Relaxed structures from a DFT study of the reaction SiH3* → SiH2* + H* (decomposition of an adsorbed fragment; the group's H moves to a surface Si atom that is three or more bonds from its site, and its Si atom bonds to a surface Si atom that is bonded to its site) at the two atoms of one dimer (Si-SiH3 and Si-H) on otherwise clean Si(001)-2×1, with one C atom in the nearest like top site that isn't bonded to the site

They can include metastable forms and reference structures, such as a clean host or a free molecule. Learned potentials proposed many of the starting structures, and made any amorphous part.

A slab (CH36Si112), relaxed in r2SCAN+rVV10 with the first 64 atoms held:
149
Lattice="15.3748 0 0 0 15.3748 0 0 0 25" pbc="T T F"
H 1.922 0.789 6
H 5.766 0.789 6
H 9.609 0.789 6
H 13.453 0.789 6
H 1.922 3.055 6
H 5.766 3.055 6
H 9.609 3.055 6
H 13.453 3.055 6
H 1.922 4.633 6
H 5.766 4.633 6
H 9.609 4.633 6
H 13.453 4.633 6
H 1.922 6.899 6
H 5.766 6.899 6
H 9.609 6.899 6
H 13.453 6.899 6
H 1.922 8.476 6
H 5.766 8.476 6
H 9.609 8.476 6
H 13.453 8.476 6
H 1.922 10.742 6
H 5.766 10.742 6
H 9.609 10.742 6
H 13.453 10.742 6
H 1.922 12.32 6
H 5.766 12.32 6
H 9.609 12.32 6
H 13.453 12.32 6
H 1.922 14.586 6
H 5.766 14.586 6
H 9.609 14.586 6
H 13.453 14.586 6
Si 1.922 1.922 6.968
Si 5.766 1.922 6.968
Si 9.609 1.922 6.968
Si 13.453 1.922 6.968
Si 1.922 5.766 6.968
Si 5.766 5.766 6.968
Si 9.609 5.766 6.968
Si 13.453 5.766 6.968
Si 1.922 9.609 6.968
Si 5.766 9.609 6.968
Si 9.609 9.609 6.968
Si 13.453 9.609 6.968
Si 1.922 13.453 6.968
Si 5.766 13.453 6.968
Si 9.609 13.453 6.968
Si 13.453 13.453 6.968
Si 0 1.922 8.327
Si 3.844 1.922 8.327
Si 7.687 1.922 8.327
Si 11.531 1.922 8.327
Si 0 5.766 8.327
Si 3.844 5.766 8.327
Si 7.687 5.766 8.327
Si 11.531 5.766 8.327
Si 0 9.609 8.327
Si 3.844 9.609 8.327
Si 7.687 9.609 8.327
Si 11.531 9.609 8.327
Si 0 13.453 8.327
Si 3.844 13.453 8.327
Si 7.687 13.453 8.327
Si 11.531 13.453 8.327
Si 3.878 0.006 9.699
Si 15.316 -0.001 9.683
Si 3.895 3.843 9.67
Si 7.662 3.845 9.674
Si 11.586 3.846 9.672
Si 15.356 3.844 9.687
Si 3.877 7.68 9.697
Si 7.625 7.689 9.677
Si 11.567 7.692 9.671
Si 15.317 7.686 9.685
Si 3.904 11.533 9.682
Si 7.673 11.533 9.692
Si 11.579 11.53 9.697
Si 15.347 11.531 9.693
Si 7.621 15.372 9.68
Si 11.553 15.368 9.679
Si 1.897 0.001 10.941
Si 1.951 3.843 10.943
Si 9.632 3.86 10.919
Si 1.898 7.686 10.942
Si 9.596 7.734 10.901
Si 1.948 11.531 10.94
Si 9.582 15.326 10.919
Si 9.626 11.53 10.977
Si 5.771 3.84 11.116
Si 13.468 3.847 11.132
Si 13.429 7.691 11.148
Si 5.792 11.539 11.141
Si 13.425 15.367 11.142
Si 5.761 0.025 11.175
Si 5.763 7.661 11.167
Si 13.466 11.525 11.159
Si 9.568 1.895 12.174
Si 9.595 5.816 12.188
Si 1.925 1.92 12.271
Si 1.925 5.765 12.271
Si 1.919 9.609 12.267
Si 9.625 9.601 12.276
Si 1.919 13.453 12.267
Si 9.594 13.452 12.311
Si 13.462 1.927 12.535
Si 5.756 9.608 12.537
Si 5.806 1.971 12.582
Si 5.799 5.713 12.572
Si 13.45 5.756 12.551
Si 13.432 9.602 12.577
Si 5.768 13.461 12.56
Si 13.443 13.454 12.569
Si 11.388 1.892 13.709
Si 11.379 5.82 13.746
Si 0.107 1.811 13.806
Si 3.749 2.039 13.805
Si 7.891 2.124 13.786
Si 7.883 5.526 13.762
Si 3.749 5.646 13.804
Si 0.106 5.872 13.805
Si 0.104 9.499 13.805
Si 7.785 9.516 13.769
Si 11.385 9.647 13.822
Si 3.735 9.718 13.8
Si 3.734 13.35 13.802
Si 0.107 13.559 13.807
Si 11.42 13.331 13.851
Si 7.773 13.618 13.85
C 8.52 3.834 14.307
Si 10.309 3.847 14.385
Si 2.858 0.01 14.535
Si 0.985 3.842 14.539
Si 2.871 7.679 14.535
Si 0.991 11.528 14.538
Si 10.443 15.318 14.547
Si 8.68 11.558 14.565
Si 8.38 7.547 15.001
Si 10.772 7.701 15.009
Si 8.25 0.17 15.206
Si 10.896 11.492 15.243
Si 0.632 -0.001 15.266
Si 3.204 3.842 15.266
Si 0.645 7.686 15.258
Si 3.216 11.533 15.261
H 11.317 7.641 16.396
H 6.021 7.685 17.103
Si 7.507 7.715 17.164
H 7.936 8.999 17.776
H 7.978 6.589 18.01

A slab (CH36Si112), relaxed in r2SCAN+rVV10 with the first 64 atoms held:
149
Lattice="15.3748 0 0 0 15.3748 0 0 0 25" pbc="T T F"
H 1.922 0.789 6
H 5.766 0.789 6
H 9.609 0.789 6
H 13.453 0.789 6
H 1.922 3.055 6
H 5.766 3.055 6
H 9.609 3.055 6
H 13.453 3.055 6
H 1.922 4.633 6
H 5.766 4.633 6
H 9.609 4.633 6
H 13.453 4.633 6
H 1.922 6.899 6
H 5.766 6.899 6
H 9.609 6.899 6
H 13.453 6.899 6
H 1.922 8.476 6
H 5.766 8.476 6
H 9.609 8.476 6
H 13.453 8.476 6
H 1.922 10.742 6
H 5.766 10.742 6
H 9.609 10.742 6
H 13.453 10.742 6
H 1.922 12.32 6
H 5.766 12.32 6
H 9.609 12.32 6
H 13.453 12.32 6
H 1.922 14.586 6
H 5.766 14.586 6
H 9.609 14.586 6
H 13.453 14.586 6
Si 1.922 1.922 6.968
Si 5.766 1.922 6.968
Si 9.609 1.922 6.968
Si 13.453 1.922 6.968
Si 1.922 5.766 6.968
Si 5.766 5.766 6.968
Si 9.609 5.766 6.968
Si 13.453 5.766 6.968
Si 1.922 9.609 6.968
Si 5.766 9.609 6.968
Si 9.609 9.609 6.968
Si 13.453 9.609 6.968
Si 1.922 13.453 6.968
Si 5.766 13.453 6.968
Si 9.609 13.453 6.968
Si 13.453 13.453 6.968
Si 0 1.922 8.327
Si 3.844 1.922 8.327
Si 7.687 1.922 8.327
Si 11.531 1.922 8.327
Si 0 5.766 8.327
Si 3.844 5.766 8.327
Si 7.687 5.766 8.327
Si 11.531 5.766 8.327
Si 0 9.609 8.327
Si 3.844 9.609 8.327
Si 7.687 9.609 8.327
Si 11.531 9.609 8.327
Si 0 13.453 8.327
Si 3.844 13.453 8.327
Si 7.687 13.453 8.327
Si 11.531 13.453 8.327
Si 3.915 0.007 9.691
Si 15.354 0.003 9.694
Si 3.854 3.844 9.678
Si 7.631 3.844 9.68
Si 11.552 3.839 9.675
Si 15.311 3.842 9.682
Si 3.914 7.682 9.691
Si 7.65 7.691 9.671
Si 11.597 7.69 9.674
Si 15.357 7.685 9.691
Si 3.869 11.531 9.69
Si 7.635 11.53 9.693
Si 11.542 11.531 9.693
Si 15.313 11.533 9.682
Si 7.66 15.372 9.676
Si 11.603 15.373 9.676
Si 1.955 0.003 10.943
Si 1.889 3.844 10.941
Si 9.594 3.837 10.931
Si 1.955 7.685 10.944
Si 9.625 7.725 10.892
Si 1.894 11.532 10.939
Si 9.636 15.323 10.901
Si 9.583 11.52 10.976
Si 13.421 3.833 11.138
Si 5.731 3.852 11.123
Si 13.471 7.681 11.149
Si 13.425 11.539 11.14
Si 5.807 0.024 11.164
Si 13.473 0.009 11.161
Si 5.801 7.672 11.164
Si 5.749 11.532 11.153
Si 9.619 1.862 12.198
Si 9.597 5.81 12.179
Si 1.922 1.924 12.272
Si 1.926 5.763 12.273
Si 1.921 9.611 12.267
Si 9.574 9.589 12.276
Si 1.921 13.453 12.267
Si 9.609 13.452 12.281
Si 13.458 9.614 12.542
Si 13.424 1.936 12.582
Si 5.789 1.972 12.57
Si 5.802 5.73 12.574
Si 13.45 5.745 12.551
Si 5.774 9.603 12.561
Si 5.769 13.468 12.555
Si 13.444 13.457 12.565
Si 11.374 5.809 13.737
Si 3.744 1.831 13.806
Si 11.353 1.796 13.812
Si 0.1 2.032 13.81
Si 7.858 2.217 13.781
Si 0.105 5.65 13.807
Si 7.892 5.552 13.757
Si 3.751 5.865 13.805
Si 3.738 9.505 13.8
Si 7.802 9.601 13.814
Si 11.416 9.57 13.771
Si 0.106 9.722 13.803
Si 0.108 13.349 13.804
Si 7.798 13.44 13.808
Si 3.738 13.566 13.802
Si 11.413 13.584 13.823
C 8.542 3.871 14.329
Si 10.337 3.824 14.418
Si 0.994 0.005 14.538
Si 2.845 3.85 14.547
Si 0.982 7.685 14.53
Si 2.856 11.535 14.537
Si 10.496 11.569 14.537
Si 8.68 0.138 14.59
Si 8.343 7.578 14.996
Si 10.736 7.681 15.011
Si 3.204 7.687 15.249
Si 8.286 11.529 15.187
Si 3.22 0.009 15.258
Si 10.905 0.011 15.303
Si 0.621 3.842 15.275
Si 0.631 11.535 15.264
H 11.319 7.656 16.384
H 6.068 7.499 17.181
Si 7.554 7.561 17.198
H 8.079 6.366 17.907
H 7.985 8.785 17.919

A slab (CH36Si112), relaxed in r2SCAN+rVV10 with the first 64 atoms held:
149
Lattice="15.3748 0 0 0 15.3748 0 0 0 25" pbc="T T F"
H 1.922 0.789 6
H 5.766 0.789 6
H 9.609 0.789 6
H 13.453 0.789 6
H 1.922 3.055 6
H 5.766 3.055 6
H 9.609 3.055 6
H 13.453 3.055 6
H 1.922 4.633 6
H 5.766 4.633 6
H 9.609 4.633 6
H 13.453 4.633 6
H 1.922 6.899 6
H 5.766 6.899 6
H 9.609 6.899 6
H 13.453 6.899 6
H 1.922 8.476 6
H 5.766 8.476 6
H 9.609 8.476 6
H 13.453 8.476 6
H 1.922 10.742 6
H 5.766 10.742 6
H 9.609 10.742 6
H 13.453 10.742 6
H 1.922 12.32 6
H 5.766 12.32 6
H 9.609 12.32 6
H 13.453 12.32 6
H 1.922 14.586 6
H 5.766 14.586 6
H 9.609 14.586 6
H 13.453 14.586 6
Si 1.922 1.922 6.968
Si 5.766 1.922 6.968
Si 9.609 1.922 6.968
Si 13.453 1.922 6.968
Si 1.922 5.766 6.968
Si 5.766 5.766 6.968
Si 9.609 5.766 6.968
Si 13.453 5.766 6.968
Si 1.922 9.609 6.968
Si 5.766 9.609 6.968
Si 9.609 9.609 6.968
Si 13.453 9.609 6.968
Si 1.922 13.453 6.968
Si 5.766 13.453 6.968
Si 9.609 13.453 6.968
Si 13.453 13.453 6.968
Si 0 1.922 8.327
Si 3.844 1.922 8.327
Si 7.687 1.922 8.327
Si 11.531 1.922 8.327
Si 0 5.766 8.327
Si 3.844 5.766 8.327
Si 7.687 5.766 8.327
Si 11.531 5.766 8.327
Si 0 9.609 8.327
Si 3.844 9.609 8.327
Si 7.687 9.609 8.327
Si 11.531 9.609 8.327
Si 0 13.453 8.327
Si 3.844 13.453 8.327
Si 7.687 13.453 8.327
Si 11.531 13.453 8.327
Si 3.916 0.007 9.691
Si 15.354 0.004 9.695
Si 3.853 3.844 9.678
Si 7.632 3.845 9.68
Si 11.551 3.84 9.675
Si 15.31 3.841 9.682
Si 3.914 7.682 9.691
Si 7.651 7.691 9.671
Si 11.597 7.69 9.674
Si 15.357 7.685 9.691
Si 3.869 11.531 9.69
Si 7.634 11.53 9.692
Si 11.541 11.532 9.694
Si 15.313 11.533 9.682
Si 7.661 15.372 9.676
Si 11.603 15.373 9.676
Si 1.955 0.003 10.942
Si 1.888 3.843 10.94
Si 9.593 3.838 10.931
Si 1.955 7.685 10.944
Si 9.625 7.726 10.893
Si 1.894 11.531 10.939
Si 9.637 15.324 10.902
Si 9.581 11.522 10.976
Si 13.421 3.834 11.138
Si 5.731 3.852 11.122
Si 13.471 7.681 11.149
Si 13.424 11.54 11.141
Si 5.808 0.024 11.164
Si 13.472 0.009 11.162
Si 5.802 7.672 11.164
Si 5.749 11.531 11.153
Si 9.623 1.864 12.198
Si 9.597 5.81 12.18
Si 1.922 1.925 12.272
Si 1.925 5.762 12.273
Si 1.922 9.61 12.268
Si 9.573 9.59 12.275
Si 1.923 13.453 12.266
Si 9.608 13.452 12.283
Si 13.458 9.614 12.543
Si 13.425 1.935 12.583
Si 5.79 1.972 12.569
Si 5.803 5.729 12.573
Si 13.45 5.745 12.552
Si 5.776 9.603 12.561
Si 5.77 13.467 12.554
Si 13.443 13.457 12.567
Si 11.374 5.81 13.738
Si 3.745 1.831 13.805
Si 11.356 1.798 13.815
Si 0.101 2.033 13.811
Si 7.86 2.217 13.777
Si 0.105 5.647 13.809
Si 7.892 5.553 13.759
Si 3.751 5.865 13.804
Si 3.74 9.504 13.8
Si 7.804 9.602 13.816
Si 11.414 9.571 13.77
Si 0.107 9.72 13.803
Si 0.109 13.35 13.804
Si 7.796 13.434 13.81
Si 3.74 13.567 13.802
Si 11.412 13.585 13.827
C 8.544 3.871 14.325
Si 10.338 3.825 14.42
Si 0.999 0.006 14.534
Si 2.844 3.85 14.545
Si 0.985 7.683 14.53
Si 2.861 11.535 14.537
Si 10.493 11.569 14.536
Si 8.674 0.133 14.588
Si 8.342 7.579 14.998
Si 10.736 7.682 15.011
Si 3.207 7.686 15.25
Si 8.285 11.527 15.193
Si 3.224 0.009 15.261
Si 10.896 0.012 15.303
Si 0.621 3.841 15.28
Si 0.636 11.535 15.26
H 11.319 7.658 16.383
H 6.093 7.545 17.223
Si 7.579 7.574 17.21
H 8.092 6.367 17.907
H 8.051 8.786 17.926

A slab (CH36Si112), relaxed in r2SCAN+rVV10 with the first 64 atoms held:
149
Lattice="15.3748 0 0 0 15.3748 0 0 0 25" pbc="T T F"
H 1.922 0.789 6
H 5.766 0.789 6
H 9.609 0.789 6
H 13.453 0.789 6
H 1.922 3.055 6
H 5.766 3.055 6
H 9.609 3.055 6
H 13.453 3.055 6
H 1.922 4.633 6
H 5.766 4.633 6
H 9.609 4.633 6
H 13.453 4.633 6
H 1.922 6.899 6
H 5.766 6.899 6
H 9.609 6.899 6
H 13.453 6.899 6
H 1.922 8.476 6
H 5.766 8.476 6
H 9.609 8.476 6
H 13.453 8.476 6
H 1.922 10.742 6
H 5.766 10.742 6
H 9.609 10.742 6
H 13.453 10.742 6
H 1.922 12.32 6
H 5.766 12.32 6
H 9.609 12.32 6
H 13.453 12.32 6
H 1.922 14.586 6
H 5.766 14.586 6
H 9.609 14.586 6
H 13.453 14.586 6
Si 1.922 1.922 6.968
Si 5.766 1.922 6.968
Si 9.609 1.922 6.968
Si 13.453 1.922 6.968
Si 1.922 5.766 6.968
Si 5.766 5.766 6.968
Si 9.609 5.766 6.968
Si 13.453 5.766 6.968
Si 1.922 9.609 6.968
Si 5.766 9.609 6.968
Si 9.609 9.609 6.968
Si 13.453 9.609 6.968
Si 1.922 13.453 6.968
Si 5.766 13.453 6.968
Si 9.609 13.453 6.968
Si 13.453 13.453 6.968
Si 0 1.922 8.327
Si 3.844 1.922 8.327
Si 7.687 1.922 8.327
Si 11.531 1.922 8.327
Si 0 5.766 8.327
Si 3.844 5.766 8.327
Si 7.687 5.766 8.327
Si 11.531 5.766 8.327
Si 0 9.609 8.327
Si 3.844 9.609 8.327
Si 7.687 9.609 8.327
Si 11.531 9.609 8.327
Si 0 13.453 8.327
Si 3.844 13.453 8.327
Si 7.687 13.453 8.327
Si 11.531 13.453 8.327
Si 3.913 0.002 9.697
Si 7.653 -0.001 9.691
Si 15.341 -0.001 9.697
Si 3.862 3.846 9.681
Si 7.625 3.848 9.679
Si 15.323 3.845 9.673
Si 11.559 3.852 9.673
Si 3.901 7.674 9.674
Si 7.653 7.681 9.668
Si 11.607 7.674 9.668
Si 15.357 7.684 9.69
Si 3.872 11.538 9.685
Si 7.656 11.538 9.695
Si 11.571 11.543 9.675
Si 15.325 11.533 9.679
Si 11.549 15.365 9.716
Si 1.896 3.842 10.94
Si 9.593 3.877 10.924
Si 1.954 7.687 10.942
Si 9.637 7.696 10.882
Si 1.902 11.53 10.941
Si 9.628 11.579 10.948
Si 1.946 15.373 10.942
Si 9.582 15.322 11.006
Si 5.736 3.845 11.139
Si 13.436 3.847 11.119
Si 5.781 7.652 11.127
Si 13.476 7.691 11.149
Si 13.446 11.532 11.133
Si 5.753 11.553 11.136
Si 5.801 0.004 11.182
Si 13.448 15.358 11.165
Si 9.721 9.614 12.145
Si 9.569 1.94 12.214
Si 9.562 5.815 12.241
Si 1.924 1.922 12.268
Si 1.919 5.763 12.266
Si 1.94 9.609 12.272
Si 1.913 13.451 12.27
Si 9.549 13.422 12.414
Si 13.472 1.941 12.532
Si 13.458 5.749 12.541
Si 5.753 9.594 12.467
Si 13.459 9.616 12.546
Si 5.79 1.96 12.579
Si 5.784 5.737 12.581
Si 5.785 13.449 12.601
Si 13.428 13.431 12.579
Si 7.863 9.552 13.48
Si 3.741 1.822 13.807
Si 11.42 1.894 13.754
Si 0.112 2.031 13.808
Si 7.861 2.111 13.789
Si 7.842 5.617 13.846
Si 0.107 5.652 13.809
Si 11.391 5.836 13.752
Si 3.736 5.866 13.804
Si 3.769 9.501 13.797
Si 0.114 9.719 13.794
Si 11.419 9.679 13.754
Si 0.099 13.328 13.809
Si 3.731 13.561 13.797
Si 11.416 13.275 13.877
Si 7.755 13.428 13.97
Si 10.343 3.852 14.352
Si 2.842 3.843 14.544
Si 0.992 7.69 14.529
Si 2.871 11.525 14.535
Si 0.978 15.363 14.535
C 8.431 3.859 14.588
Si 10.488 15.298 14.571
Si 8.37 7.77 14.975
Si 10.764 7.76 14.961
Si 8.447 11.281 15.002
Si 8.281 0.126 15.114
Si 10.859 11.424 15.243
Si 3.201 0 15.254
Si 0.619 3.842 15.276
Si 3.219 7.688 15.251
Si 0.646 11.518 15.265
H 8.202 3.834 15.663
H 11.326 7.701 16.342
H 6.132 9.526 16.355
Si 7.623 9.535 16.469
H 7.968 9.478 17.92

A slab (CH36Si112), relaxed in r2SCAN+rVV10 with the first 64 atoms held:
149
Lattice="15.3748 0 0 0 15.3748 0 0 0 25" pbc="T T F"
H 1.922 0.789 6
H 5.766 0.789 6
H 9.609 0.789 6
H 13.453 0.789 6
H 1.922 3.055 6
H 5.766 3.055 6
H 9.609 3.055 6
H 13.453 3.055 6
H 1.922 4.633 6
H 5.766 4.633 6
H 9.609 4.633 6
H 13.453 4.633 6
H 1.922 6.899 6
H 5.766 6.899 6
H 9.609 6.899 6
H 13.453 6.899 6
H 1.922 8.476 6
H 5.766 8.476 6
H 9.609 8.476 6
H 13.453 8.476 6
H 1.922 10.742 6
H 5.766 10.742 6
H 9.609 10.742 6
H 13.453 10.742 6
H 1.922 12.32 6
H 5.766 12.32 6
H 9.609 12.32 6
H 13.453 12.32 6
H 1.922 14.586 6
H 5.766 14.586 6
H 9.609 14.586 6
H 13.453 14.586 6
Si 1.922 1.922 6.968
Si 5.766 1.922 6.968
Si 9.609 1.922 6.968
Si 13.453 1.922 6.968
Si 1.922 5.766 6.968
Si 5.766 5.766 6.968
Si 9.609 5.766 6.968
Si 13.453 5.766 6.968
Si 1.922 9.609 6.968
Si 5.766 9.609 6.968
Si 9.609 9.609 6.968
Si 13.453 9.609 6.968
Si 1.922 13.453 6.968
Si 5.766 13.453 6.968
Si 9.609 13.453 6.968
Si 13.453 13.453 6.968
Si 0 1.922 8.327
Si 3.844 1.922 8.327
Si 7.687 1.922 8.327
Si 11.531 1.922 8.327
Si 0 5.766 8.327
Si 3.844 5.766 8.327
Si 7.687 5.766 8.327
Si 11.531 5.766 8.327
Si 0 9.609 8.327
Si 3.844 9.609 8.327
Si 7.687 9.609 8.327
Si 11.531 9.609 8.327
Si 0 13.453 8.327
Si 3.844 13.453 8.327
Si 7.687 13.453 8.327
Si 11.531 13.453 8.327
Si 11.618 3.832 9.63
Si 3.906 0.011 9.696
Si 7.643 0.004 9.684
Si 11.549 0.006 9.709
Si 15.333 0.003 9.702
Si 3.862 3.837 9.668
Si 7.646 3.84 9.669
Si 15.344 3.842 9.669
Si 3.895 7.687 9.676
Si 7.646 7.691 9.661
Si 11.592 7.702 9.676
Si 15.345 7.688 9.695
Si 3.878 11.53 9.706
Si 7.647 11.528 9.708
Si 11.53 11.522 9.711
Si 15.307 11.53 9.685
Si 9.664 3.801 10.833
Si 1.941 0.003 10.943
Si 1.91 3.844 10.942
Si 1.946 7.689 10.941
Si 9.612 7.745 10.888
Si 1.89 11.533 10.941
Si 9.574 0.005 10.978
Si 9.578 11.503 11.029
Si 5.736 3.824 11.102
Si 13.468 3.841 11.107
Si 5.781 7.683 11.123
Si 5.795 0.041 11.176
Si 13.438 0.009 11.173
Si 13.461 7.689 11.163
Si 5.771 11.532 11.184
Si 13.42 11.524 11.153
Si 9.757 5.759 12.021
Si 1.926 1.924 12.272
Si 9.565 1.963 12.252
Si 1.953 5.766 12.268
Si 1.904 9.611 12.268
Si 1.908 13.455 12.27
Si 9.564 13.462 12.32
Si 9.562 9.556 12.364
Si 5.789 5.73 12.48
Si 13.484 5.732 12.532
Si 5.817 1.988 12.608
Si 13.444 1.964 12.559
Si 5.759 9.572 12.575
Si 13.416 9.607 12.587
Si 13.428 13.447 12.572
Si 5.763 13.487 12.573
Si 7.968 5.557 13.406
Si 11.406 5.743 13.68
Si 3.751 1.826 13.802
Si 0.107 2.047 13.809
Si 11.374 2.03 13.772
Si 0.131 5.651 13.796
Si 3.784 5.866 13.797
Si 3.72 9.496 13.799
Si 0.092 9.716 13.811
Si 0.094 13.346 13.809
Si 11.392 13.38 13.833
Si 3.724 13.572 13.805
Si 7.882 2.259 13.871
Si 7.733 9.395 13.924
Si 11.371 9.604 13.857
Si 7.765 13.641 13.863
Si 0.975 0.007 14.536
Si 2.87 3.851 14.536
Si 0.995 7.686 14.534
Si 2.856 11.534 14.538
Si 10.498 0.042 14.565
C 8.418 4.041 14.582
Si 8.584 11.523 14.615
Si 10.367 3.934 14.797
Si 8.417 7.278 14.976
Si 10.798 7.59 14.97
Si 10.804 11.508 15.146
Si 8.302 0.226 15.172
Si 3.199 0.013 15.257
Si 0.65 3.854 15.272
Si 3.223 7.678 15.255
Si 0.632 11.531 15.262
Si 7.763 5.145 16.026
H 6.274 5.102 16.051
H 10.64 3.947 16.262
H 11.345 7.484 16.355
H 8.29 4.815 17.378

A slab (CH36Si112), relaxed in r2SCAN+rVV10 with the first 64 atoms held:
149
Lattice="15.3748 0 0 0 15.3748 0 0 0 25" pbc="T T F"
H 1.922 0.789 6
H 5.766 0.789 6
H 9.609 0.789 6
H 13.453 0.789 6
H 1.922 3.055 6
H 5.766 3.055 6
H 9.609 3.055 6
H 13.453 3.055 6
H 1.922 4.633 6
H 5.766 4.633 6
H 9.609 4.633 6
H 13.453 4.633 6
H 1.922 6.899 6
H 5.766 6.899 6
H 9.609 6.899 6
H 13.453 6.899 6
H 1.922 8.476 6
H 5.766 8.476 6
H 9.609 8.476 6
H 13.453 8.476 6
H 1.922 10.742 6
H 5.766 10.742 6
H 9.609 10.742 6
H 13.453 10.742 6
H 1.922 12.32 6
H 5.766 12.32 6
H 9.609 12.32 6
H 13.453 12.32 6
H 1.922 14.586 6
H 5.766 14.586 6
H 9.609 14.586 6
H 13.453 14.586 6
Si 1.922 1.922 6.968
Si 5.766 1.922 6.968
Si 9.609 1.922 6.968
Si 13.453 1.922 6.968
Si 1.922 5.766 6.968
Si 5.766 5.766 6.968
Si 9.609 5.766 6.968
Si 13.453 5.766 6.968
Si 1.922 9.609 6.968
Si 5.766 9.609 6.968
Si 9.609 9.609 6.968
Si 13.453 9.609 6.968
Si 1.922 13.453 6.968
Si 5.766 13.453 6.968
Si 9.609 13.453 6.968
Si 13.453 13.453 6.968
Si 0 1.922 8.327
Si 3.844 1.922 8.327
Si 7.687 1.922 8.327
Si 11.531 1.922 8.327
Si 0 5.766 8.327
Si 3.844 5.766 8.327
Si 7.687 5.766 8.327
Si 11.531 5.766 8.327
Si 0 9.609 8.327
Si 3.844 9.609 8.327
Si 7.687 9.609 8.327
Si 11.531 9.609 8.327
Si 0 13.453 8.327
Si 3.844 13.453 8.327
Si 7.687 13.453 8.327
Si 11.531 13.453 8.327
Si 3.914 0.005 9.703
Si 15.345 0.003 9.7
Si 3.858 3.849 9.689
Si 7.638 3.846 9.68
Si 11.537 3.847 9.681
Si 15.319 3.845 9.691
Si 3.894 7.674 9.678
Si 7.652 7.686 9.661
Si 11.609 7.678 9.656
Si 15.349 7.682 9.681
Si 3.863 11.535 9.683
Si 7.648 11.537 9.679
Si 11.566 11.546 9.671
Si 15.332 11.534 9.687
Si 7.662 15.368 9.694
Si 11.563 15.363 9.708
Si 1.937 7.686 10.939
Si 9.639 7.69 10.86
Si 9.614 11.565 10.933
Si 1.948 0.005 10.953
Si 1.896 3.842 10.969
Si 9.583 3.87 10.956
Si 1.907 11.534 10.969
Si 9.602 15.303 10.99
Si 5.747 3.845 11.128
Si 13.414 3.835 11.131
Si 5.782 7.647 11.123
Si 13.472 7.677 11.139
Si 5.752 11.558 11.114
Si 13.439 11.551 11.126
Si 5.812 0.016 11.186
Si 13.454 0.002 11.169
Si 9.71 9.602 12.12
Si 9.588 1.894 12.217
Si 9.57 5.838 12.239
Si 1.921 1.921 12.293
Si 1.906 5.786 12.279
Si 1.932 9.59 12.278
Si 1.921 13.461 12.286
Si 5.778 9.603 12.44
Si 9.574 13.397 12.38
Si 13.417 5.746 12.541
Si 13.467 9.619 12.502
Si 13.419 1.94 12.572
Si 5.795 1.973 12.588
Si 5.832 5.73 12.573
Si 5.77 13.449 12.58
Si 13.43 13.45 12.574
Si 7.871 9.533 13.485
Si 3.77 5.776 13.749
Si 3.797 9.592 13.75
Si 11.442 9.625 13.704
Si 3.75 1.809 13.822
Si 11.351 1.852 13.794
Si 0.087 2.013 13.806
Si 7.86 2.232 13.803
Si 0.068 5.65 13.787
Si 11.366 5.842 13.772
Si 0.092 9.731 13.771
Si 0.098 13.36 13.802
Si 3.739 13.578 13.81
Si 7.877 5.599 13.869
Si 7.747 13.365 13.928
Si 11.408 13.462 13.855
C 8.523 3.897 14.378
Si 10.324 3.861 14.432
Si 0.984 0 14.539
Si 2.822 3.804 14.535
Si 2.855 11.568 14.536
Si 8.61 0.106 14.619
Si 0.76 7.691 14.608
Si 10.808 11.479 14.95
Si 3.108 7.687 14.956
Si 8.376 7.776 14.995
Si 10.769 7.769 14.975
Si 8.432 11.272 14.997
Si 10.835 15.372 15.135
Si 0.607 3.839 15.24
Si 0.635 11.532 15.235
Si 3.209 0.003 15.277
H 3.515 7.687 16.389
H 11.345 7.771 16.352
H 6.161 9.572 16.399
Si 7.653 9.543 16.492
H 8.016 9.538 17.939
